Relaxed crystal structures

Na4SeS (P4/mmm), relaxed in r2SCAN+rVV10:
{"group": "P4/mmm", "cell": {"a": 4.676, "c": 6.626}, "sites": [["Na", "4i", 0, 0.5, 0.257], ["Se", "1a", 0, 0, 0], ["S", "1d", 0.5, 0.5, 0.5]]}

Dy2Se2S (Immm), relaxed in r2SCAN+rVV10:
{"group": "Immm", "cell": {"a": 3.96, "b": 5.639, "c": 12.178}, "sites": [["Dy", "4i", 0, 0, 0.1569], ["Se", "4j", 0.5, 0, 0.3227], ["S", "2b", 0, 0.5, 0.5]]}
